Relaxed structures from a DFT study of SiCl3CH3 adsorbed on Ru/Si-terminated CsCl-type RuSi(110)

They can include metastable forms and reference structures, such as a clean host or a free molecule. Learned potentials proposed many of the starting structures, and made any amorphous part.

A slab (CCl3H3Ru32Si33), relaxed in rev-vdW-DF2 with the first 32 atoms held:
72
Lattice="10.1525 0 0 -3.3842 9.5719 0 0 0 25" pbc="T T F"
Ru 0.846 1.196 6
Si 3.384 1.196 6
Ru 5.922 1.196 6
Si 8.46 1.196 6
Si 0 3.59 6
Ru 2.538 3.59 6
Si 5.076 3.59 6
Ru 7.614 3.59 6
Ru -0.846 5.982 6
Si 1.692 5.982 6
Ru 4.23 5.982 6
Si 6.768 5.982 6
Si -1.692 8.375 6
Ru 0.846 8.375 6
Si 3.384 8.375 6
Ru 5.922 8.375 6
Si 0 0 8.072
Ru 2.538 0 8.072
Si 5.076 0 8.072
Ru 7.614 0 8.072
Ru -0.846 2.393 8.072
Si 1.692 2.393 8.072
Ru 4.23 2.393 8.072
Si 6.768 2.393 8.072
Si -1.692 4.786 8.072
Ru 0.846 4.786 8.072
Si 3.384 4.786 8.072
Ru 5.922 4.786 8.072
Ru -2.538 7.179 8.072
Si 0 7.179 8.072
Ru 2.538 7.179 8.072
Si 5.076 7.179 8.072
Ru 0.867 1.183 10.108
Ru 5.901 1.209 10.11
Ru 2.558 3.574 10.108
Ru 7.617 3.584 10.087
Ru -0.84 5.982 10.087
Ru 4.224 5.984 10.088
Ru 0.827 8.391 10.11
Ru 5.919 8.381 10.088
Si 3.386 1.195 10.207
Si 8.46 1.195 10.181
Si -0.005 3.593 10.183
Si 5.077 3.592 10.192
Si 1.693 5.984 10.181
Si 6.768 5.983 10.165
Si -1.694 8.374 10.192
Si 3.387 8.373 10.186
Ru 7.61 0.007 12.127
Ru -0.841 2.385 12.125
Ru 0.855 4.784 12.125
Ru 5.935 4.802 12.114
Ru 2.53 7.18 12.127
Ru 7.603 7.162 12.114
Si 1.677 2.404 12.196
Ru 4.234 2.403 12.19
Si 6.8 2.414 12.244
Si 3.394 4.822 12.25
Si -0.009 7.142 12.245
Ru -0.854 9.565 12.19
Si 1.709 9.56 12.222
Si 6.738 9.551 12.25
Si -1.684 4.78 12.29
Si 5.069 7.184 12.29
Cl 4.433 2.504 14.991
H 1.022 2.882 15.012
Cl -0.888 9.35 14.993
Si 2.861 1.571 15.98
C 1.36 2.639 16.032
H 0.55 2.113 16.558
H 1.591 3.575 16.561
Cl 3.532 1.096 17.856

A slab (CCl3H3Ru32Si33), relaxed in rev-vdW-DF2 with the first 32 atoms held:
72
Lattice="10.1525 0 0 -3.3842 9.5719 0 0 0 25" pbc="T T F"
Ru 0.846 1.196 6
Si 3.384 1.196 6
Ru 5.922 1.196 6
Si 8.46 1.196 6
Si 0 3.59 6
Ru 2.538 3.59 6
Si 5.076 3.59 6
Ru 7.614 3.59 6
Ru -0.846 5.982 6
Si 1.692 5.982 6
Ru 4.23 5.982 6
Si 6.768 5.982 6
Si -1.692 8.375 6
Ru 0.846 8.375 6
Si 3.384 8.375 6
Ru 5.922 8.375 6
Si 0 0 8.072
Ru 2.538 0 8.072
Si 5.076 0 8.072
Ru 7.614 0 8.072
Ru -0.846 2.393 8.072
Si 1.692 2.393 8.072
Ru 4.23 2.393 8.072
Si 6.768 2.393 8.072
Si -1.692 4.786 8.072
Ru 0.846 4.786 8.072
Si 3.384 4.786 8.072
Ru 5.922 4.786 8.072
Ru -2.538 7.179 8.072
Si 0 7.179 8.072
Ru 2.538 7.179 8.072
Si 5.076 7.179 8.072
Ru 0.845 1.202 10.092
Ru 5.897 1.215 10.111
Ru 2.565 3.57 10.113
Ru 7.614 3.585 10.092
Ru -0.842 5.98 10.085
Ru 4.225 5.982 10.091
Ru 0.85 8.377 10.091
Ru 5.919 8.378 10.085
Si 3.383 1.196 10.198
Si 8.462 1.196 10.182
Si -0.003 3.59 10.184
Si 5.078 3.59 10.2
Si 1.689 5.984 10.182
Si 6.769 5.984 10.173
Si -1.694 8.372 10.171
Si 3.386 8.374 10.182
Ru 7.611 0.005 12.121
Ru -0.846 2.393 12.132
Ru 0.853 4.782 12.122
Ru 5.933 4.805 12.122
Ru -2.539 7.177 12.116
Ru 2.535 7.18 12.129
Ru -0.86 9.554 12.122
Si 1.672 2.381 12.238
Ru 4.236 2.389 12.205
Si 6.793 2.407 12.242
Si 3.389 4.815 12.231
Si 1.686 9.55 12.231
Si -1.68 4.794 12.286
Si -0.005 7.164 12.285
Si 5.081 7.193 12.286
Si 6.754 9.56 12.276
H -1.048 9.447 14.835
Cl 4.279 2.705 14.96
C 2.365 0.253 15.874
Cl 2.167 9.326 15.873
H 1.551 0.979 16.006
Si 3.996 1.043 16.205
H -1.17 8.977 16.558
Cl 4.121 1.77 18.117

A slab (CCl3H3Ru32Si33), relaxed in rev-vdW-DF2 with the first 32 atoms held:
72
Lattice="10.1525 0 0 -3.3842 9.5719 0 0 0 25" pbc="T T F"
Ru 0.846 1.196 6
Si 3.384 1.196 6
Ru 5.922 1.196 6
Si 8.46 1.196 6
Si 0 3.59 6
Ru 2.538 3.59 6
Si 5.076 3.59 6
Ru 7.614 3.59 6
Ru -0.846 5.982 6
Si 1.692 5.982 6
Ru 4.23 5.982 6
Si 6.768 5.982 6
Si -1.692 8.375 6
Ru 0.846 8.375 6
Si 3.384 8.375 6
Ru 5.922 8.375 6
Si 0 0 8.072
Ru 2.538 0 8.072
Si 5.076 0 8.072
Ru 7.614 0 8.072
Ru -0.846 2.393 8.072
Si 1.692 2.393 8.072
Ru 4.23 2.393 8.072
Si 6.768 2.393 8.072
Si -1.692 4.786 8.072
Ru 0.846 4.786 8.072
Si 3.384 4.786 8.072
Ru 5.922 4.786 8.072
Ru -2.538 7.179 8.072
Si 0 7.179 8.072
Ru 2.538 7.179 8.072
Si 5.076 7.179 8.072
Ru 0.85 1.198 10.091
Ru 5.919 1.199 10.085
Ru 2.513 3.608 10.111
Ru 7.614 3.595 10.092
Ru -0.819 5.963 10.113
Ru 4.23 5.978 10.092
Ru 0.841 8.375 10.091
Ru 5.926 8.373 10.085
Si 3.386 1.195 10.182
Si 8.459 1.193 10.171
Si -0.001 3.589 10.198
Si 5.078 3.589 10.182
Si 1.694 5.983 10.2
Si 6.766 5.983 10.184
Si -1.695 8.377 10.182
Si 3.385 8.377 10.173
Ru 2.535 0.001 12.129
Ru 4.226 2.398 12.121
Ru 9.292 2.375 12.121
Ru 5.922 4.786 12.132
Ru -2.531 7.175 12.122
Ru 2.549 7.198 12.122
Ru 4.23 9.571 12.116
Si 1.686 2.37 12.232
Ru 0.852 4.782 12.205
Si 3.409 4.8 12.242
Si 8.44 4.775 12.238
Si 0.005 7.208 12.231
Si 5.081 0.014 12.286
Si 6.754 2.381 12.275
Si 5.088 7.187 12.286
Si 6.763 9.557 12.286
H 9.047 2.307 14.841
Cl 0.908 5.099 14.96
Cl 2.099 2.116 15.88
C 9.079 2.699 15.873
H 8.285 3.451 15.987
Si 0.577 3.446 16.206
H 8.897 1.867 16.57
Cl 0.717 4.173 18.117

A slab (CCl3H3Ru32Si33), relaxed in rev-vdW-DF2 with the first 32 atoms held:
72
Lattice="10.1525 0 0 -3.3842 9.5719 0 0 0 25" pbc="T T F"
Ru 0.846 1.196 6
Si 3.384 1.196 6
Ru 5.922 1.196 6
Si 8.46 1.196 6
Si 0 3.59 6
Ru 2.538 3.59 6
Si 5.076 3.59 6
Ru 7.614 3.59 6
Ru -0.846 5.982 6
Si 1.692 5.982 6
Ru 4.23 5.982 6
Si 6.768 5.982 6
Si -1.692 8.375 6
Ru 0.846 8.375 6
Si 3.384 8.375 6
Ru 5.922 8.375 6
Si 0 0 8.072
Ru 2.538 0 8.072
Si 5.076 0 8.072
Ru 7.614 0 8.072
Ru -0.846 2.393 8.072
Si 1.692 2.393 8.072
Ru 4.23 2.393 8.072
Si 6.768 2.393 8.072
Si -1.692 4.786 8.072
Ru 0.846 4.786 8.072
Si 3.384 4.786 8.072
Ru 5.922 4.786 8.072
Ru -2.538 7.179 8.072
Si 0 7.179 8.072
Ru 2.538 7.179 8.072
Si 5.076 7.179 8.072
Ru 0.849 1.191 10.088
Ru 5.942 1.18 10.111
Ru 2.545 3.588 10.088
Ru 7.609 3.59 10.087
Ru -0.849 5.988 10.087
Ru 4.21 5.998 10.108
Ru 0.868 8.363 10.111
Ru 5.901 8.389 10.108
Si 3.381 1.199 10.187
Si 8.462 1.198 10.192
Si 0 3.589 10.165
Si 5.076 3.588 10.181
Si 1.691 5.98 10.192
Si 6.774 5.979 10.183
Si -1.691 8.377 10.181
Si 3.382 8.377 10.207
Ru -0.834 2.41 12.114
Ru 4.239 2.392 12.127
Ru 0.834 4.77 12.114
Ru 5.914 4.787 12.125
Ru 7.61 7.187 12.124
Ru -0.842 9.564 12.128
Si 0.031 0.021 12.249
Si 5.059 0.012 12.222
Ru 7.622 0.006 12.19
Si 6.778 2.429 12.244
Si 3.375 4.75 12.249
Si -0.031 7.158 12.245
Ru 2.535 7.169 12.19
Si 5.092 7.168 12.195
Si 1.7 2.387 12.29
Si 8.452 4.792 12.289
Cl 7.66 0.221 14.987
H 5.766 6.697 15.002
Cl 2.354 7.055 14.993
C 5.43 6.94 16.022
Si 3.924 7.998 15.976
H 6.239 7.472 16.545
H 5.206 6.004 16.555
Cl 3.257 8.471 17.854
